Relaxed structures from a DFT study of Si in place of Al at the 180° domain wall on (21-30) in wurtzite AlN

They can include metastable forms and reference structures, such as a clean host or a free molecule. Learned potentials proposed many of the starting structures, and made any amorphous part.

The defect with the wall at one place (Al107N108Si, charge +1), relaxed in r2SCAN+rVV10:
216
Lattice="9.8285 0 0 0 8.3758 0 -0.0001 2.9919 28.0527" pbc="T T T"
N 2.595 0.243 0.38
N 7.51 0.243 0.38
Al 4.52 0.256 0.385
Al 9.434 0.256 0.386
N 0.138 2.027 0.728
Al 2.063 2.013 0.728
N 5.052 2.027 0.728
Al 6.977 2.013 0.729
N 2.593 5.635 1.422
Al 4.521 5.639 1.428
N 7.507 5.635 1.422
Al 9.436 5.639 1.429
Al 2.046 7.418 1.738
Al 6.961 7.418 1.738
N 0.151 7.425 1.751
N 5.066 7.425 1.75
N 2.607 2.64 2.441
Al 4.504 2.64 2.433
N 7.521 2.64 2.441
Al 9.419 2.64 2.433
N 0.15 4.43 2.79
Al 2.049 4.433 2.777
N 5.064 4.43 2.789
Al 6.963 4.433 2.777
N 2.604 8.023 3.476
Al 4.506 8.026 3.474
N 7.518 8.023 3.476
Al 9.42 8.026 3.475
N 0.147 1.444 3.826
Al 2.05 1.44 3.818
N 5.061 1.443 3.824
Al 6.964 1.44 3.818
N 2.604 5.029 4.516
Al 4.506 5.03 4.51
N 7.519 5.029 4.516
Al 9.421 5.03 4.513
Al 2.051 6.825 4.85
Al 6.965 6.825 4.85
N 0.147 6.826 4.861
N 5.061 6.825 4.859
Al 4.508 2.04 5.543
Al 9.422 2.04 5.545
N 2.604 2.039 5.553
N 7.519 2.04 5.553
N 0.148 3.834 5.906
Al 2.051 3.834 5.89
N 5.062 3.834 5.9
Al 6.965 3.834 5.889
N 2.604 7.423 6.589
Al 4.507 7.424 6.578
N 7.519 7.423 6.588
Al 9.422 7.425 6.579
N 0.147 0.844 6.94
Al 2.051 0.842 6.923
N 5.061 0.843 6.935
Al 6.964 0.842 6.923
N 2.602 4.432 7.631
Al 4.506 4.433 7.616
N 7.52 4.432 7.629
Al 9.423 4.434 7.622
N 0.147 6.231 7.976
Al 2.051 6.228 7.96
N 5.061 6.228 7.972
Al 6.964 6.228 7.958
Al 4.507 1.44 8.65
N 2.604 1.44 8.663
N 7.518 1.441 8.664
Al 9.419 1.442 8.654
N 0.148 3.232 9.03
Al 2.053 3.232 8.998
N 5.06 3.236 9.011
Al 6.962 3.235 8.992
N 2.602 6.827 9.701
Al 4.506 6.827 9.686
N 7.52 6.827 9.7
Al 9.422 6.833 9.687
Al 2.053 8.623 10.033
N 5.059 8.621 10.047
Al 6.961 8.62 10.03
N 0.148 8.634 10.061
N 2.596 3.826 10.744
Al 4.507 3.831 10.726
N 7.523 3.834 10.737
Al 9.415 3.851 10.726
N 0.15 5.628 11.077
Al 2.054 5.628 11.068
N 5.057 5.626 11.078
Al 6.957 5.63 11.065
N 2.595 9.227 11.776
Al 4.508 9.217 11.764
N 7.524 9.218 11.774
Al 9.417 9.197 11.779
Al 2.067 2.642 12.122
N 5.079 2.638 12.121
Al 6.97 2.63 12.085
N 0.121 2.672 12.225
N 2.596 6.215 12.81
Al 4.507 6.22 12.797
N 7.523 6.222 12.802
Al 9.415 6.213 12.777
Al 2.057 8.014 13.144
N 5.056 8.014 13.147
Al 6.955 8.016 13.141
N 0.151 7.996 13.153
N 2.628 3.237 13.835
Al 4.514 3.231 13.839
N 7.626 3.239 13.836
Si 9.404 3.229 13.839
N 0.125 4.908 14.157
Al 2.066 5.009 14.181
N 5.082 5.015 14.178
Al 6.969 5.048 14.189
N 2.604 8.63 14.868
Al 4.507 8.625 14.878
N 7.529 8.621 14.866
Al 9.414 8.616 14.86
N 0.114 2.104 15.104
Al 2.087 2.04 15.181
N 5.073 2.034 15.185
Al 6.988 2.019 15.205
N 2.583 5.635 15.877
Al 4.519 5.649 15.889
N 7.521 5.644 15.884
Al 9.435 5.648 15.901
N 0.147 7.426 16.209
Al 2.073 7.413 16.233
N 5.05 7.419 16.229
Al 6.975 7.413 16.237
N 2.144 2.631 16.973
N 7.089 2.642 16.988
Al 0.233 2.668 17.005
Al 5.162 2.652 17.005
Al 2.692 4.403 17.348
N 4.616 4.417 17.334
N 9.537 4.427 17.337
Al 7.609 4.412 17.355
Al 0.24 8.029 18.044
N 2.165 8.025 18.026
Al 5.149 8.031 18.049
N 7.079 8.03 18.028
N 4.605 9.821 18.349
N 9.522 9.819 18.335
Al 2.709 9.809 18.355
Al 7.626 9.81 18.36
N 2.151 5.031 19.045
N 7.063 5.035 19.047
Al 0.256 5.036 19.061
Al 5.164 5.033 19.055
Al 2.71 6.825 19.399
N 4.607 6.823 19.393
Al 7.621 6.828 19.4
N 9.521 6.825 19.389
Al 0.252 10.418 20.092
N 2.153 10.415 20.074
Al 5.166 10.418 20.096
N 7.069 10.416 20.078
Al 2.708 3.832 20.439
N 4.611 3.835 20.427
Al 7.621 3.834 20.44
N 9.524 3.835 20.425
Al 0.251 7.424 21.132
N 2.153 7.421 21.118
Al 5.165 7.423 21.133
N 7.067 7.423 21.119
Al 2.706 9.217 21.47
N 4.61 9.219 21.462
Al 7.62 9.218 21.472
N 9.525 9.22 21.459
Al 0.25 4.431 22.166
N 2.152 4.431 22.154
Al 5.164 4.432 22.166
N 7.067 4.432 22.156
Al 2.707 6.226 22.51
N 4.61 6.226 22.503
Al 7.621 6.226 22.51
N 9.524 6.226 22.501
Al 0.249 9.817 23.201
N 2.153 9.816 23.191
Al 5.163 9.816 23.203
N 7.067 9.816 23.193
Al 2.708 3.235 23.543
N 4.61 3.236 23.539
Al 7.622 3.235 23.544
N 9.524 3.236 23.538
Al 0.25 6.825 24.236
N 2.153 6.822 24.23
Al 5.165 6.825 24.237
N 7.067 6.822 24.231
Al 2.709 8.616 24.577
N 4.611 8.619 24.578
Al 7.623 8.616 24.578
N 9.525 8.619 24.576
Al 0.252 3.832 25.277
N 2.15 3.835 25.265
Al 5.166 3.832 25.277
N 7.065 3.835 25.266
Al 2.71 5.626 25.621
N 4.608 5.625 25.613
Al 7.624 5.626 25.621
N 9.522 5.625 25.613
Al 0.254 9.223 26.315
N 2.149 9.216 26.303
Al 5.168 9.223 26.315
N 7.064 9.216 26.303
Al 2.693 11.002 26.625
N 4.622 11.006 26.632
Al 7.607 11.002 26.625
N 9.536 11.006 26.632
N 2.163 6.238 27.326
N 7.077 6.238 27.327
Al 0.238 6.252 27.325
Al 5.152 6.252 27.325
Al 2.695 8.009 27.668
N 4.619 8.022 27.674
Al 7.609 8.009 27.668
N 9.534 8.022 27.674

The defect with the wall at one place (Al107N108Si, charge +1), relaxed in r2SCAN+rVV10:
216
Lattice="9.8285 0 0 0 8.3758 0 -0.0001 2.9919 28.0527" pbc="T T T"
N 2.596 0.243 0.38
N 7.51 0.243 0.38
Al 4.521 0.256 0.386
Al 9.435 0.256 0.386
N 0.138 2.027 0.728
Al 2.064 2.013 0.728
N 5.053 2.027 0.728
Al 6.978 2.013 0.728
N 2.593 5.635 1.423
Al 4.522 5.639 1.428
N 7.508 5.635 1.422
Al 9.436 5.639 1.429
Al 2.047 7.418 1.738
Al 6.961 7.418 1.738
N 0.152 7.425 1.751
N 5.066 7.425 1.75
N 2.607 2.64 2.441
Al 4.505 2.639 2.433
N 7.521 2.64 2.441
Al 9.419 2.639 2.433
N 0.15 4.43 2.791
Al 2.049 4.433 2.777
N 5.064 4.43 2.789
Al 6.963 4.433 2.777
N 2.604 8.023 3.476
Al 4.506 8.025 3.474
N 7.518 8.023 3.476
Al 9.42 8.025 3.475
N 0.147 1.444 3.825
Al 2.05 1.44 3.818
N 5.061 1.443 3.824
Al 6.964 1.44 3.817
N 2.604 5.029 4.516
Al 4.506 5.03 4.511
N 7.519 5.029 4.516
Al 9.421 5.03 4.513
Al 2.051 6.825 4.85
Al 6.965 6.825 4.85
N 0.147 6.826 4.861
N 5.061 6.825 4.859
Al 4.507 2.04 5.543
Al 9.421 2.04 5.545
N 2.604 2.039 5.553
N 7.519 2.039 5.553
N 0.147 3.834 5.906
Al 2.05 3.834 5.89
N 5.061 3.834 5.901
Al 6.964 3.834 5.889
N 2.603 7.423 6.589
Al 4.507 7.424 6.578
N 7.518 7.423 6.589
Al 9.421 7.425 6.579
N 0.146 0.844 6.94
Al 2.05 0.842 6.923
N 5.061 0.843 6.934
Al 6.963 0.842 6.922
N 2.601 4.432 7.631
Al 4.505 4.433 7.616
N 7.519 4.432 7.629
Al 9.422 4.434 7.622
N 0.146 6.23 7.976
Al 2.049 6.228 7.96
N 5.06 6.228 7.972
Al 6.963 6.228 7.958
Al 4.506 1.44 8.649
N 2.603 1.44 8.662
N 7.516 1.441 8.663
Al 9.418 1.442 8.653
N 0.146 3.232 9.03
Al 2.051 3.232 8.999
N 5.058 3.236 9.012
Al 6.96 3.235 8.993
N 2.6 6.827 9.702
Al 4.504 6.827 9.686
N 7.518 6.827 9.7
Al 9.42 6.832 9.687
Al 2.051 8.623 10.032
N 5.058 8.621 10.046
Al 6.959 8.619 10.029
N 0.146 8.634 10.059
N 2.594 3.826 10.745
Al 4.505 3.832 10.726
N 7.521 3.834 10.737
Al 9.413 3.852 10.726
N 0.148 5.628 11.078
Al 2.052 5.628 11.068
N 5.054 5.626 11.079
Al 6.955 5.631 11.065
N 2.592 9.226 11.773
Al 4.504 9.217 11.762
N 7.522 9.218 11.772
Al 9.414 9.197 11.777
Al 2.065 2.641 12.124
N 5.077 2.637 12.122
Al 6.969 2.629 12.087
N 0.118 2.669 12.225
N 2.593 6.218 12.812
Al 4.505 6.22 12.8
N 7.52 6.224 12.803
Al 9.414 6.213 12.78
Al 2.054 8.017 13.143
N 5.053 8.018 13.146
Al 6.952 8.02 13.14
N 0.148 7.998 13.15
N 2.622 3.233 13.836
Al 4.511 3.233 13.834
N 7.62 3.234 13.835
Si 9.401 3.233 13.834
N 0.118 4.91 14.158
Al 2.064 5.008 14.175
N 5.077 5.017 14.179
Al 6.968 5.046 14.182
N 2.598 8.635 14.867
Al 4.504 8.62 14.875
N 7.523 8.625 14.865
Al 9.411 8.608 14.856
N 0.12 2.109 15.12
Al 2.062 2.048 15.207
N 5.08 2.04 15.206
Al 6.967 2.025 15.237
N 2.6 5.623 15.89
Al 4.502 5.631 15.915
N 7.527 5.627 15.9
Al 9.412 5.628 15.932
N 0.141 7.417 16.204
Al 2.073 7.415 16.225
N 5.046 7.415 16.225
Al 6.973 7.415 16.23
N 2.581 2.644 16.912
Al 4.516 2.662 16.926
N 7.518 2.656 16.917
Al 9.43 2.685 16.93
N 0.146 4.438 17.266
Al 2.07 4.421 17.274
N 5.046 4.431 17.267
Al 6.968 4.423 17.275
Al 0.242 8.029 18.037
N 2.163 8.016 18.021
Al 5.151 8.034 18.043
N 7.079 8.023 18.022
N 9.545 9.807 18.348
Al 2.694 9.787 18.384
N 4.618 9.806 18.367
Al 7.614 9.79 18.383
Al 0.243 5.044 19.09
N 2.17 5.036 19.065
Al 5.149 5.042 19.089
N 7.079 5.038 19.064
Al 2.715 6.82 19.397
N 4.608 6.828 19.394
Al 7.626 6.821 19.396
N 9.522 6.828 19.389
Al 0.257 10.417 20.085
N 2.153 10.416 20.08
Al 5.17 10.417 20.089
N 7.07 10.417 20.078
Al 2.712 3.833 20.435
N 4.61 3.83 20.431
Al 7.625 3.835 20.433
N 9.524 3.83 20.426
Al 0.254 7.428 21.132
N 2.155 7.424 21.117
Al 5.169 7.428 21.134
N 7.071 7.425 21.117
Al 2.71 9.217 21.475
N 4.613 9.221 21.464
Al 7.624 9.218 21.474
N 9.527 9.222 21.459
Al 0.253 4.43 22.168
N 2.155 4.43 22.155
Al 5.168 4.431 22.169
N 7.07 4.43 22.154
Al 2.708 6.225 22.508
N 4.612 6.226 22.501
Al 7.623 6.226 22.508
N 9.527 6.226 22.499
Al 0.251 9.817 23.201
N 2.155 9.816 23.194
Al 5.166 9.817 23.203
N 7.07 9.816 23.193
Al 2.71 3.236 23.544
N 4.612 3.236 23.541
Al 7.624 3.236 23.543
N 9.526 3.236 23.539
Al 0.252 6.825 24.235
N 2.155 6.822 24.229
Al 5.167 6.825 24.236
N 7.069 6.822 24.229
Al 2.711 8.616 24.578
N 4.613 8.619 24.578
Al 7.625 8.616 24.578
N 9.527 8.619 24.576
Al 0.254 3.832 25.277
N 2.152 3.835 25.266
Al 5.168 3.832 25.278
N 7.066 3.836 25.266
Al 2.712 5.626 25.62
N 4.61 5.626 25.613
Al 7.626 5.626 25.62
N 9.524 5.625 25.613
Al 0.255 9.223 26.315
N 2.15 9.216 26.303
Al 5.17 9.223 26.315
N 7.065 9.216 26.303
Al 2.695 11.002 26.625
N 4.623 11.006 26.632
Al 7.609 11.002 26.625
N 9.537 11.006 26.632
N 2.164 6.238 27.326
N 7.078 6.238 27.326
Al 0.239 6.252 27.325
Al 5.153 6.253 27.325
Al 2.696 8.009 27.668
N 4.62 8.022 27.674
Al 7.61 8.009 27.668
N 9.535 8.022 27.674
